Relaxed point defects in Pr3Nd2Pt2Bi (I-42m)

Each is one defect in a periodic cell, named by the atoms that it adds and removes. Nearby atoms may have rearranged, and its site needn't be the most stable one. Unless it was free, the lattice is the bulk crystal's, which may come from another functional.

One interstitial H atom (Bi2HNd4Pr6Pt4), relaxed in r2SCAN with the lattice free:
17
Lattice="-8.1446 0 0 4.0723 4.0723 7.0658 16.2892 16.2892 14.1317" pbc="T T T"
Nd -6.894 1.241 1.59
Pt -5.209 2.926 3.548
Pr -0.006 4.056 3.525
Nd 2.809 5.313 5.461
Bi 4.066 8.128 7.058
Pr 1.252 6.87 8.677
Pr 6.88 9.387 8.677
Pt 1.124 9.259 10.614
Pt 5.196 11.07 10.569
Pr 8.138 12.201 10.591
Pr 2.808 10.942 12.505
Pr 5.324 13.459 12.505
H 8.138 16.273 14.124
Bi 12.211 16.273 14.124
Nd 6.881 15.016 15.722
Pt 15.152 17.404 17.634
Nd 13.468 19.088 19.592
